Relaxed point defects in CuCd2GaSe4 (I-4)

Each is one defect in a periodic cell, named by the atoms that it adds and removes. Nearby atoms may have rearranged, and its site needn't be the most stable one. Unless it was free, the lattice is the bulk crystal's, which may come from another functional.

Cd in place of one Se atom (Cd13Cu6Ga6Se23, charge -1, atomic moments summing to 0.6 μB), relaxed in r2SCAN+rVV10:
48
Lattice="2.9309 -8.7927 -5.7525 2.9309 8.7927 -5.7525 8.7927 -2.9309 5.7525" pbc="T T T"
Cu 5.863 -0.011 -11.465
Cd 6.002 -3.003 -8.48
Ga 8.727 -0.004 -8.537
Se 7.74 -4.501 -7.177
Se 4.183 -1.491 -7.237
Se 4.17 4.478 -7.236
Se 10.022 -1.484 -7.125
Se 7.485 1.494 -7.123
Cd 5.939 -5.805 -5.818
Cu 2.959 -2.947 -5.774
Cd 5.845 -0.106 -5.761
Cd 11.67 0.004 -5.715
Cu 8.767 -2.954 -5.629
Se 4.253 1.664 -4.661
Se 10.448 -4.255 -4.466
Se 10.255 1.756 -4.357
Se 7.296 4.239 -4.447
Se 4.459 -4.167 -4.343
Se 13.226 -1.614 -4.326
Se 4.372 7.509 -4.276
Se 7.275 -7.543 -4.24
Se 7.45 -1.507 -4.223
Ga 6.02 2.491 -3.194
Cd 8.943 -5.829 -2.996
Cd 2.974 0.119 -2.973
Cd 2.952 -5.804 -2.867
Ga 5.966 -2.88 -2.931
Ga 11.712 -2.901 -2.928
Cd 8.702 5.767 -2.822
Cd 8.47 0.67 -2.622
Se 10.314 -1.352 -1.695
Se 7.204 -4.402 -1.523
Se 4.636 -1.397 -1.494
Se 10.452 -7.358 -1.41
Se 1.312 1.427 -1.365
Se 10.467 4.389 -1.391
Cd 6.509 1.632 -0.762
Cd 8.893 -2.893 -0.15
Cu 11.545 0.05 -0.231
Cu 5.899 -5.777 -0.064
Cd 2.911 -2.849 -0.053
Cd 8.978 2.532 -0.149
Cu 5.587 -0.459 0.447
Se 10.313 -4.54 1.367
Se 7.417 -1.423 1.523
Se 10.41 1.176 1.59
Ga 8.803 -5.754 2.806
Ga 8.832 -0.029 2.938

Cd in place of one Ga atom (Cd13Cu6Ga5Se24, charge -1), loosely relaxed in r2SCAN+rVV10:
48
Lattice="2.9309 -8.7927 -5.7525 2.9309 8.7927 -5.7525 8.7927 -2.9309 5.7525" pbc="T T T"
Cd 5.883 -2.93 -8.594
Ga 8.79 0.004 -8.623
Cd 5.842 2.93 -8.581
Se 4.155 -1.49 -7.208
Se 10.061 -1.462 -7.172
Se 7.533 1.457 -7.163
Se 4.168 4.409 -7.16
Se 7.442 -4.284 -7.034
Cd 5.816 -0.025 -5.785
Cd 5.839 -5.832 -5.724
Cu 8.797 -2.867 -5.702
Cu 2.933 8.784 -5.746
Se 4.273 1.574 -4.468
Se 7.453 4.292 -4.47
Se 10.285 -4.185 -4.37
Se 7.32 -7.543 -4.334
Se 4.353 -4.185 -4.286
Se 13.201 -1.661 -4.326
Se 7.306 -1.624 -4.318
Se 10.25 1.659 -4.34
Se 4.398 7.527 -4.324
Cd 8.831 -5.869 -2.941
Ga 5.858 -2.905 -2.881
Ga 11.721 -2.934 -2.896
Cd 2.915 -0.003 -2.922
Cd 8.757 0.032 -2.857
Cd 5.862 2.934 -2.887
Ga 11.703 2.924 -2.877
Cd 8.789 5.846 -2.877
Se 7.173 -4.394 -1.499
Se 10.424 -1.485 -1.485
Se 10.462 -7.333 -1.434
Se 4.602 -1.428 -1.441
Se 1.279 1.45 -1.398
Se 10.463 4.39 -1.411
Se 7.21 1.364 -1.272
Cu 5.932 -5.855 -0.071
Cu 11.655 -0.015 -0.069
Cd 8.796 -8.792 -0.003
Cu 11.708 -5.868 0.004
Cd 2.951 -2.907 -0.021
Cd 8.787 -2.931 -0.018
Cd 8.837 2.888 0.025
Cu 5.872 -0.068 0.073
Se 10.225 -4.616 1.413
Se 7.37 -1.294 1.477
Se 10.307 1.247 1.458
Ga 8.834 -0.007 2.896

Ga in place of one Se atom (Cd12Cu6Ga7Se23, charge +3), relaxed in r2SCAN+rVV10:
48
Lattice="2.9309 -8.7927 -5.7525 2.9309 8.7927 -5.7525 8.7927 -2.9309 5.7525" pbc="T T T"
Cd 5.934 -2.925 -8.567
Se 4.207 -1.493 -7.179
Se 10.043 -1.423 -7.191
Se 7.543 1.5 -7.229
Se 4.226 4.394 -7.198
Se 7.591 -4.424 -7.084
Cd 5.874 0.036 -5.877
Cd 5.788 -5.885 -5.795
Cu 2.943 -2.929 -5.773
Cu 8.803 -2.846 -5.74
Cd 5.797 5.867 -5.704
Se 7.318 -7.493 -4.371
Se 4.396 -4.185 -4.371
Se 4.354 1.637 -4.354
Se 7.358 4.186 -4.356
Se 10.224 -4.148 -4.317
Se 13.167 -1.663 -4.347
Se 7.292 -1.593 -4.302
Se 10.229 1.691 -4.346
Se 4.368 7.554 -4.342
Ga 5.686 3.127 -3.064
Cd 9.112 -0.201 -3.023
Ga 5.854 -8.778 -2.902
Cd 2.936 -5.863 -2.937
Cd 8.806 -5.874 -2.887
Ga 5.882 -3.016 -2.914
Ga 11.77 -2.937 -2.869
Cd 2.733 0.041 -2.925
Ga 11.727 2.904 -2.881
Ga 6.41 0.597 -1.953
Se 4.558 -1.442 -1.554
Se 10.433 4.418 -1.519
Se 10.451 -7.295 -1.422
Se 7.117 -4.428 -1.441
Se 1.173 1.463 -1.41
Se 10.506 -1.544 -1.333
Cu 11.736 0.029 -0.062
Cd 8.797 -8.774 -0.021
Cu 5.846 -5.87 -0.038
Cd 8.778 -3.027 -0.002
Cu 11.644 5.821 -0.016
Cu 5.628 -0.305 0.224
Cd 9.128 3.2 0.331
Se 10.253 -4.658 1.402
Se 7.393 -1.266 1.383
Se 10.335 1.23 1.465
Cd 5.824 -2.856 2.859
Ga 8.77 0.052 2.9

Ga in place of one Se atom (Cd12Cu6Ga7Se23, charge -1), relaxed in r2SCAN+rVV10:
48
Lattice="2.9309 -8.7927 -5.7525 2.9309 8.7927 -5.7525 8.7927 -2.9309 5.7525" pbc="T T T"
Cd 5.762 -2.939 -8.76
Ga 8.767 0.003 -8.618
Se 4.236 -1.466 -7.194
Se 10.024 -1.46 -7.157
Se 7.498 1.468 -7.174
Se 4.089 4.329 -7.221
Se 7.439 -4.16 -7.128
Cd 5.884 -5.838 -5.857
Cu 2.966 -2.953 -5.809
Cd 5.839 0.015 -5.672
Cu 8.761 2.95 -5.75
Cd 5.716 5.7 -5.686
Cu 8.767 -2.865 -5.578
Se 10.376 -4.327 -4.54
Se 7.302 -7.549 -4.377
Se 4.418 -4.215 -4.367
Se 13.189 -1.66 -4.371
Se 10.269 1.684 -4.362
Se 4.382 7.552 -4.357
Se 4.498 1.794 -4.25
Se 7.316 4.2 -4.284
Se 7.405 -1.5 -4.141
Cd 8.845 -5.831 -3.004
Ga 11.734 -3.037 -2.985
Cd 2.986 0.069 -2.99
Cd 2.919 -5.845 -2.89
Ga 5.881 -2.922 -2.911
Cd 8.776 5.865 -2.864
Cd 8.995 0.253 -2.457
Ga 5.994 3.057 -2.487
Se 10.449 -7.32 -1.475
Se 7.121 -4.453 -1.492
Se 4.369 -1.672 -1.48
Ga 6.671 0.944 -1.453
Se 1.276 1.482 -1.505
Se 10.532 4.436 -1.465
Se 10.542 -1.607 -1.441
Cd 8.674 2.673 -0.713
Cd 8.772 -2.974 -0.069
Cd 8.785 -8.778 -0.034
Cu 0.031 0.054 -0.035
Cu 5.557 -0.372 0.108
Cu 11.678 -0.079 0.074
Se 10.145 1.31 1.285
Se 10.306 -4.593 1.361
Se 7.321 -1.315 1.401
Ga 8.823 -5.82 2.809
Ga 8.8 0.038 2.807

Ga in place of one Se atom (Cd12Cu6Ga7Se23, charge -3), relaxed in r2SCAN+rVV10:
48
Lattice="2.9309 -8.7927 -5.7525 2.9309 8.7927 -5.7525 8.7927 -2.9309 5.7525" pbc="T T T"
Cd 5.786 -2.906 -8.639
Ga 8.756 0.055 -8.539
Se 7.525 -4.262 -7.279
Se 4.169 -1.427 -7.171
Se 4.157 4.419 -7.212
Se 10.051 -1.451 -7.112
Se 7.463 1.495 -7.073
Cd 6.057 -5.832 -5.832
Cu 2.964 -2.969 -5.767
Cd 5.822 5.866 -5.755
Cu 3.002 -8.74 -5.721
Cu 8.801 -2.986 -5.705
Cd 5.8 -0.019 -5.643
Se 4.439 -4.265 -4.368
Se 10.395 -4.221 -4.407
Se 4.344 1.778 -4.436
Se 7.322 -7.629 -4.313
Se 7.355 -1.678 -4.336
Se 13.214 -1.638 -4.32
Se 10.291 1.716 -4.343
Se 7.319 4.257 -4.349
Se 4.4 7.548 -4.282
Cd 8.885 -5.878 -3.047
Ga 5.895 -2.945 -2.933
Ga 11.674 -2.894 -2.879
Cd 3.031 0.082 -2.938
Cd 2.937 -5.839 -2.849
Ga 5.988 2.796 -2.775
Cd 8.539 0.311 -2.674
Cd 8.75 5.759 -2.747
Se 10.477 -7.346 -1.456
Se 7.18 -4.442 -1.511
Se 4.571 -1.528 -1.462
Se 10.41 -1.393 -1.531
Se 1.355 1.484 -1.407
Se 10.573 4.408 -1.369
Ga 6.791 1.309 -1.144
Cd 8.682 2.752 -0.376
Cd 8.831 -2.905 -0.107
Cu 11.609 0.045 -0.051
Cd 8.797 -8.757 0.023
Cu 5.88 -5.792 0.013
Cu 5.824 -0.296 0.179
Se 10.327 -4.553 1.381
Se 10.214 1.314 1.412
Se 7.369 -1.436 1.552
Ga 8.823 -5.786 2.824
Ga 8.856 -0.015 2.863

Ga in place of one Se atom (Cd12Cu6Ga7Se23, charge -2, atomic moments summing to 0.6 μB), relaxed in r2SCAN+rVV10:
48
Lattice="2.9309 -8.7927 -5.7525 2.9309 8.7927 -5.7525 8.7927 -2.9309 5.7525" pbc="T T T"
Cd 5.82 -2.934 -8.603
Ga 8.707 0.015 -8.553
Se 7.54 -4.327 -7.24
Se 4.151 -1.452 -7.202
Se 4.133 4.415 -7.245
Se 10 -1.479 -7.134
Se 7.437 1.478 -7.115
Cd 5.976 -5.849 -5.825
Cd 11.699 -0.007 -5.777
Cu 8.749 -2.97 -5.658
Cd 5.814 -0.068 -5.682
Se 10.395 -4.318 -4.51
Se 4.318 1.726 -4.498
Se 4.435 -4.225 -4.366
Se 13.191 -1.657 -4.356
Se 10.292 1.735 -4.417
Se 7.275 4.24 -4.396
Se 7.254 -7.613 -4.281
Se 4.364 7.515 -4.306
Se 7.411 -1.576 -4.246
Cd 8.869 -5.884 -3.046
Ga 11.666 -2.966 -2.969
Cd 2.915 -5.842 -2.89
Ga 5.909 -2.911 -2.936
Cd 2.999 0.073 -2.949
Ga 5.921 2.764 -2.904
Cd 8.703 5.757 -2.792
Cd 8.679 0.475 -2.616
Se 10.374 -1.462 -1.611
Se 10.458 -7.363 -1.466
Se 7.159 -4.443 -1.532
Se 4.583 -1.488 -1.465
Se 1.31 1.438 -1.405
Se 10.497 4.373 -1.409
Ga 6.689 1.363 -1.137
Cd 8.835 2.528 -0.352
Cu 11.586 -0.017 -0.154
Cd 2.875 -2.911 -0.056
Cd 8.812 -2.933 -0.114
Cu 11.737 -5.911 -0.035
Cu 5.839 -5.798 -0.036
Cu 0.012 -0.005 0.006
Cu 5.784 -0.247 0.22
Se 10.318 -4.558 1.362
Se 7.348 -1.439 1.519
Se 10.286 1.209 1.463
Ga 8.808 -5.786 2.788
Ga 8.814 -0.058 2.874

Ga in place of one Cu atom (Cd12Cu5Ga7Se24, charge +2), loosely relaxed in r2SCAN+rVV10:
48
Lattice="2.9309 -8.7927 -5.7525 2.9309 8.7927 -5.7525 8.7927 -2.9309 5.7525" pbc="T T T"
Cd 5.789 -2.997 -8.597
Se 7.523 -4.386 -7.188
Se 4.209 -1.465 -7.172
Se 9.994 -1.456 -7.192
Se 4.181 4.365 -7.174
Se 7.511 1.486 -7.145
Cu 2.939 -2.917 -5.758
Cu 8.759 -2.924 -5.761
Cu 2.936 2.893 -5.757
Cd 5.921 -5.815 -5.678
Cd 5.854 0.001 -5.716
Cu 8.795 2.94 -5.737
Se 10.239 -4.184 -4.362
Se 13.175 -1.632 -4.353
Se 7.357 -7.545 -4.341
Se 4.398 -4.167 -4.34
Se 7.33 -1.667 -4.327
Se 4.388 1.675 -4.314
Se 10.255 1.688 -4.306
Se 7.328 4.187 -4.311
Se 4.393 7.498 -4.33
Ga 5.871 -8.694 -2.854
Cd 2.992 -5.812 -2.859
Cd 8.782 -5.84 -2.875
Ga 11.695 -3.006 -2.865
Ga 5.879 -2.927 -2.873
Cd 3.002 -0.065 -2.913
Cd 8.791 -0.011 -2.881
Ga 5.86 2.926 -2.863
Se 10.498 -1.466 -1.465
Se 10.471 -7.308 -1.426
Se 7.116 -4.405 -1.42
Se 4.624 -1.469 -1.404
Se 1.301 1.462 -1.42
Se 7.135 1.46 -1.429
Se 10.429 4.383 -1.425
Cd 8.72 -8.723 -0.089
Cd 2.976 -2.994 -0.071
Cd 8.813 -2.929 -0.063
Cu 5.896 -0.006 -0.01
Cd 8.744 2.867 0.079
Se 10.269 -4.581 1.4
Se 7.334 -1.296 1.4
Se 10.259 1.197 1.422
Ga 8.872 -5.887 2.838
Cd 5.797 -2.869 2.834
Ga 8.717 0.007 2.851
Ga 8.792 -2.932 5.747

Ga in place of one Cd atom (Cd11Cu6Ga7Se24, charge +1), relaxed in r2SCAN+rVV10:
48
Lattice="2.9309 -8.7927 -5.7525 2.9309 8.7927 -5.7525 8.7927 -2.9309 5.7525" pbc="T T T"
Cd 5.891 -2.942 -8.601
Ga 8.773 -0.058 -8.594
Cd 5.825 2.928 -8.606
Se 7.553 -4.44 -7.179
Se 4.175 4.396 -7.169
Se 10.078 -1.466 -7.146
Se 4.302 -1.359 -7.078
Se 7.418 1.366 -7.074
Cd 5.866 -5.888 -5.75
Cu 8.778 -2.92 -5.751
Ga 5.864 0 -5.759
Cu 2.954 2.872 -5.757
Cu 8.751 2.915 -5.779
Cu 2.99 -2.893 -5.747
Se 7.222 -1.579 -4.445
Se 4.505 1.559 -4.435
Se 10.262 1.683 -4.364
Se 7.292 -7.537 -4.268
Se 4.38 -4.229 -4.327
Se 10.267 -4.176 -4.305
Se 13.206 -1.668 -4.345
Se 7.334 4.207 -4.341
Se 4.379 7.524 -4.324
Cd 8.799 -5.862 -2.867
Ga 5.799 -2.917 -2.894
Ga 11.729 -2.874 -2.867
Cd 2.92 -0.027 -2.914
Cd 8.789 0.031 -2.92
Ga 5.922 2.913 -2.884
Se 7.077 -4.397 -1.462
Se 10.522 -7.282 -1.433
Se 10.412 -1.458 -1.433
Se 4.59 -1.441 -1.422
Se 7.128 1.44 -1.405
Se 1.288 1.455 -1.45
Se 10.462 4.399 -1.422
Cd 8.84 -8.753 -0.019
Cd 2.918 -2.924 -0.011
Cd 8.74 -2.944 -0.002
Cu 0.018 0.001 -0.023
Cu 5.831 0.016 0.036
Cd 8.806 2.925 0.009
Se 10.244 -4.605 1.392
Se 7.326 -1.241 1.427
Se 10.312 1.255 1.427
Ga 8.786 -5.855 2.872
Cd 5.875 -2.921 2.877
Ga 8.817 0.01 2.868

Ga in place of one Cd atom (Cd11Cu6Ga7Se24, charge -1), loosely relaxed in r2SCAN+rVV10:
48
Lattice="2.9309 -8.7927 -5.7525 2.9309 8.7927 -5.7525 8.7927 -2.9309 5.7525" pbc="T T T"
Cu 5.843 0.03 -11.463
Cd 5.855 -2.923 -8.633
Ga 8.848 -0.087 -8.602
Se 7.531 -4.412 -7.202
Se 4.164 -1.483 -7.182
Se 10.121 -1.531 -7.156
Se 7.598 1.34 -7.188
Se 4.064 4.474 -7.166
Cu 8.791 -2.959 -5.758
Cd 5.869 -0.031 -5.784
Cu 8.758 2.894 -5.813
Cd 5.855 -5.859 -5.744
Cd 11.761 -0.053 -5.702
Se 4.468 -4.109 -4.397
Se 4.406 1.661 -4.357
Se 10.29 1.712 -4.371
Se 7.323 4.189 -4.382
Se 7.317 -7.569 -4.346
Se 10.208 -4.249 -4.31
Se 7.403 -1.619 -4.331
Se 4.411 7.519 -4.335
Se 13.222 -1.648 -4.235
Cd 8.74 -5.908 -2.856
Ga 11.715 -2.951 -2.911
Ga 5.907 -2.886 -2.928
Cd 2.938 0.017 -2.879
Cd 8.86 0.059 -2.897
Ga 5.876 2.938 -2.908
Ga 11.654 3.001 -2.846
Ga 3.011 -5.759 -2.739
Se 7.132 1.465 -1.45
Se 10.442 -7.343 -1.411
Se 7.101 -4.386 -1.433
Se 4.603 -1.468 -1.445
Se 10.462 -1.474 -1.439
Se 1.255 1.458 -1.416
Se 10.403 4.461 -1.397
Cd 2.895 -2.945 -0.055
Cu 11.686 -5.86 0.01
Cd 8.796 -2.934 -0.027
Cu 5.868 -0.005 -0.026
Cu 11.721 -0.004 -0.013
Cd 8.781 2.931 0.005
Se 10.242 -4.577 1.442
Se 7.337 -1.258 1.398
Se 10.25 1.254 1.427
Cd 5.862 -2.935 2.836
Ga 8.787 0.001 2.882

Cd in place of one Cu atom (Cd25Cu11Ga12Se48, charge +1), relaxed in r2SCAN+rVV10:
96
Lattice="-8.7927 -8.7927 -5.7525 8.7927 -8.7927 -5.7525 5.8618 -5.8618 11.505" pbc="T T T"
Cd 0.048 -14.581 -8.554
Se 1.667 -16.132 -7.162
Se 4.17 -13.212 -7.194
Se -1.679 -13.175 -7.145
Cu 2.919 -14.656 -5.743
Cd 5.788 -11.774 -5.706
Cd 0.006 -11.706 -5.739
Se -1.463 -15.916 -4.328
Se 4.391 -15.911 -4.336
Se 1.464 -13.389 -4.332
Se 7.323 -13.402 -4.338
Se -1.466 -10.045 -4.326
Se 4.378 -10.043 -4.327
Se -4.381 -7.539 -4.328
Se 1.464 -7.528 -4.338
Se -7.217 -10.194 -4.208
Se 7.215 -7.39 -4.207
Cd 2.918 -17.573 -2.894
Ga 0.004 -14.655 -2.883
Ga 5.85 -14.657 -2.882
Cd -2.917 -11.719 -2.876
Cd 2.917 -11.728 -2.867
Ga 0.004 -8.787 -2.884
Cd -2.915 -5.852 -2.876
Cd 2.933 -5.875 -2.889
Cd 8.74 -11.792 -2.803
Ga -5.804 -8.768 -2.825
Ga 5.804 -8.819 -2.824
Se 4.608 -19.033 -1.439
Se 1.263 -16.12 -1.428
Se 7.119 -16.117 -1.437
Se -1.25 -13.185 -1.431
Se 4.605 -13.181 -1.434
Se -4.573 -10.258 -1.399
Se 7.111 -10.257 -1.403
Se 1.262 -10.248 -1.429
Se -1.253 -7.313 -1.436
Se 4.578 -7.324 -1.395
Se 1.254 -4.407 -1.433
Cd 2.878 -20.448 -0.061
Cd 2.989 -2.993 -0.06
Cu 0.001 -17.582 -0.016
Cu 5.862 -17.569 -0.014
Cd 2.946 -14.66 -0.022
Cd 8.775 -14.66 -0.005
Cd -2.925 -14.649 -0.033
Cu -5.862 -11.715 -0.003
Cu 0.006 -11.716 -0.019
Cu 5.85 -11.736 0.012
Cd -2.915 -8.759 -0.003
Cd 2.912 -8.798 0.022
Cd 8.786 -8.796 0.02
Cu -0.002 -5.865 0
Cu 5.863 -5.868 0.011
Se 1.448 -18.83 1.433
Se 7.32 -18.83 1.414
Se 4.401 -16.325 1.415
Se 10.247 -16.342 1.391
Se -4.386 -12.981 1.403
Se 1.486 -12.972 1.385
Se 7.323 -12.989 1.421
Se 4.399 -10.46 1.422
Se 10.262 -10.467 1.42
Se -1.45 -10.442 1.394
Se 1.458 -7.111 1.426
Se 4.413 -4.608 1.438
Cd 0.077 -14.696 2.792
Cd 11.647 -14.602 2.792
Ga -2.949 -11.666 2.815
Ga 2.948 -17.589 2.868
Ga 8.791 -17.575 2.873
Cd 5.86 -14.657 2.87
Ga 2.939 -11.727 2.864
Ga 8.781 -11.716 2.863
Cd -0.001 -8.784 2.875
Cd 5.862 -8.792 2.871
Ga 2.928 -5.862 2.874
Se -1.526 -13.076 4.202
Se 1.688 -16.115 4.324
Se 7.531 -16.116 4.324
Se 4.187 -13.199 4.315
Se 10.037 -13.187 4.325
Se 7.533 -10.253 4.321
Se 1.687 -10.242 4.307
Se 4.197 -7.323 4.319
Se 1.678 -4.408 4.352
Cu 8.781 -14.651 5.747
Cd 5.871 -11.742 5.717
Cu 2.944 -8.786 5.733
Cu 2.946 -14.653 5.75
Cd 0.071 -11.663 5.805
Se 4.4 -10.074 7.135
Se 7.321 -7.531 7.153
Ga 5.887 -8.845 8.568
Se 4.457 -7.435 9.951
Cd 5.862 -5.86 11.5

One Cu vacancy (Cd24Cu11Ga12Se48, charge -1), relaxed in r2SCAN+rVV10:
95
Lattice="-8.7927 -8.7927 -5.7525 8.7927 -8.7927 -5.7525 5.8618 -5.8618 11.505" pbc="T T T"
Cd -0.037 -14.726 -8.686
Se 1.687 -16.116 -7.187
Se -1.653 -13.201 -7.197
Se 4.213 -13.169 -7.162
Cd 0.013 -17.584 -5.775
Cu 2.944 -14.652 -5.763
Cu -2.922 -14.645 -5.755
Cd 0.009 -11.732 -5.77
Cd 5.922 -11.662 -5.812
Cu -2.949 -8.802 -5.752
Se -7.373 -9.939 -4.393
Se 7.392 -7.65 -4.391
Se -1.459 -15.917 -4.331
Se 4.407 -15.908 -4.325
Se 1.475 -13.396 -4.33
Se 7.333 -13.366 -4.326
Se -1.458 -10.059 -4.339
Se 4.416 -10.054 -4.326
Se -4.402 -7.531 -4.323
Se 1.48 -7.535 -4.336
Cd 2.95 -17.591 -2.868
Ga 0.008 -14.657 -2.875
Ga 5.883 -14.643 -2.879
Cd -2.927 -11.726 -2.877
Cd 2.95 -11.717 -2.888
Cd 8.844 -11.648 -2.935
Ga -5.879 -8.839 -2.896
Ga 0.005 -8.791 -2.884
Ga 5.892 -8.747 -2.897
Cd -2.944 -5.862 -2.883
Cd 2.935 -5.846 -2.874
Se 4.608 -19.057 -1.423
Se 1.266 -16.127 -1.42
Se 7.128 -16.118 -1.409
Se -1.258 -13.193 -1.42
Se 4.604 -13.191 -1.416
Se -4.588 -10.264 -1.415
Se 1.266 -10.263 -1.427
Se 7.127 -10.255 -1.433
Se -1.253 -7.319 -1.427
Se 4.599 -7.319 -1.421
Se 1.273 -4.389 -1.427
Cu 5.872 -17.602 0.013
Cd 2.932 -14.655 0.012
Cd 8.813 -14.645 0
Cu 0.009 -11.728 0.008
Cu 5.875 -11.714 -0.005
Cd -2.922 -8.788 -0.001
Cd 2.934 -8.789 -0.002
Cu 0.001 -5.842 0.002
Cd 3.003 -20.572 0.058
Cd 2.88 -2.879 0.057
Se 1.492 -18.864 1.408
Se 7.34 -18.87 1.429
Se 4.402 -16.328 1.428
Se 10.274 -16.308 1.44
Se -4.389 -12.982 1.436
Se 1.455 -13 1.444
Se 7.337 -12.98 1.426
Se -1.455 -10.453 1.425
Se 4.397 -10.464 1.425
Se 10.264 -10.458 1.423
Se 1.466 -7.12 1.425
Se 4.392 -4.589 1.412
Ga 2.921 -17.584 2.881
Ga 8.8 -17.595 2.867
Cd 5.869 -14.654 2.875
Cd 11.808 -14.705 2.935
Cd -0.075 -14.61 2.939
Ga -2.885 -11.746 2.901
Ga 2.926 -11.725 2.878
Ga 8.818 -11.734 2.885
Cd 0.007 -8.791 2.887
Cd 5.868 -8.792 2.88
Ga 2.939 -5.855 2.875
Se 1.648 -16.124 4.323
Se 7.544 -16.117 4.326
Se 4.193 -13.196 4.332
Se 10.093 -13.19 4.326
Se 1.661 -10.272 4.344
Se 7.541 -10.261 4.328
Se 4.194 -7.33 4.334
Se 1.667 -4.378 4.311
Se -1.784 -13.242 4.398
Cu 8.822 -14.651 5.745
Cd -0.048 -11.784 5.699
Cd 5.865 -11.726 5.754
Cu 2.923 -8.796 5.761
Cu 8.799 -8.801 5.767
Cd 5.867 -5.866 5.778
Cu 2.938 -2.94 5.761
Se 4.397 -10.061 7.174
Se 7.336 -7.541 7.187
Ga 5.829 -8.773 8.65
Se 4.728 -7.276 10.144

Cu in place of one Cd atom (Cd23Cu13Ga12Se48, charge -1), relaxed in r2SCAN+rVV10:
96
Lattice="-8.7927 -8.7927 -5.7525 8.7927 -8.7927 -5.7525 5.8618 -5.8618 11.505" pbc="T T T"
Cd 0.044 -14.725 -8.548
Se -1.667 -13.201 -7.172
Se 4.171 -13.209 -7.171
Se 1.559 -16.256 -7.044
Cu 2.877 -14.703 -5.792
Cd 0.003 -11.731 -5.755
Cd 5.848 -11.738 -5.746
Cu -2.954 -8.793 -5.734
Cu 8.785 -8.805 -5.732
Se -1.329 -16.026 -4.462
Se 4.383 -15.909 -4.335
Se 1.468 -13.398 -4.332
Se 7.341 -13.372 -4.299
Se -7.329 -10.066 -4.31
Se -1.466 -10.054 -4.329
Se 4.415 -10.047 -4.312
Se -4.424 -7.536 -4.301
Se 1.467 -7.53 -4.335
Se 7.33 -7.526 -4.313
Cd 2.862 -17.629 -2.964
Ga -0.032 -14.708 -2.935
Ga 5.855 -14.655 -2.883
Cd -2.942 -11.723 -2.871
Cd 2.933 -11.728 -2.888
Ga 0 -8.79 -2.878
Cd -2.94 -5.862 -2.878
Cd 2.939 -5.864 -2.871
Cd 8.746 -11.658 -2.794
Ga -5.916 -8.769 -2.815
Ga 5.912 -8.824 -2.824
Se 4.573 -19.037 -1.454
Se -1.266 -13.214 -1.453
Se 1.273 -16.12 -1.445
Se 7.112 -16.132 -1.419
Se 4.627 -13.163 -1.422
Se -4.611 -10.271 -1.415
Se 1.257 -10.263 -1.424
Se -1.265 -7.324 -1.418
Se 4.603 -7.326 -1.42
Se 1.264 -4.397 -1.418
Se 7.231 -10.124 -1.295
Cd 2.94 -20.523 0.003
Cu 0.004 -17.577 -0.019
Cu 5.845 -17.608 0.005
Cd 2.941 -14.651 -0.034
Cd 8.789 -14.65 -0.01
Cu -0.012 -11.747 -0.016
Cu 5.919 -11.671 -0.029
Cu 11.664 -11.686 0.041
Cd -2.95 -8.792 0.002
Cd 2.938 -8.797 -0.002
Cu 8.79 -8.795 0
Cu -0.008 -5.853 0.015
Cu 5.915 -5.918 0.029
Cd 2.935 -2.938 0.032
Se 10.121 -10.355 1.291
Se 7.302 -18.87 1.446
Se 1.463 -18.841 1.418
Se 4.394 -16.319 1.425
Se 10.26 -16.331 1.413
Se -4.418 -12.975 1.414
Se 1.468 -12.991 1.416
Se 7.326 -12.984 1.42
Se -1.469 -10.473 1.414
Se 4.408 -10.466 1.419
Se 1.464 -7.128 1.425
Se 4.421 -4.629 1.416
Ga 8.821 -11.671 2.821
Cd 5.929 -8.746 2.791
Ga 2.939 -17.595 2.88
Ga 8.79 -17.594 2.867
Cd 0 -14.654 2.877
Cd 11.716 -14.652 2.877
Cd 5.868 -14.647 2.875
Ga -2.944 -11.725 2.874
Ga 2.936 -11.719 2.866
Cd -0.01 -8.797 2.873
Ga 2.934 -5.86 2.878
Se 1.663 -16.127 4.332
Se 7.542 -16.116 4.33
Se -1.682 -13.197 4.331
Se 4.178 -13.196 4.336
Se 10.054 -13.165 4.306
Se 1.662 -10.263 4.33
Se 7.528 -10.248 4.309
Se 4.216 -7.347 4.297
Se 1.671 -4.391 4.328
Cu 8.818 -14.644 5.749
Cd 5.872 -11.717 5.729
Cu 2.945 -8.79 5.736
Cd 5.847 -5.855 5.743
Cd -0.01 -11.728 5.762
Se 4.398 -10.059 7.174
Se 7.325 -7.528 7.168
Ga 5.864 -8.792 8.628
Se 4.591 -7.333 10.083
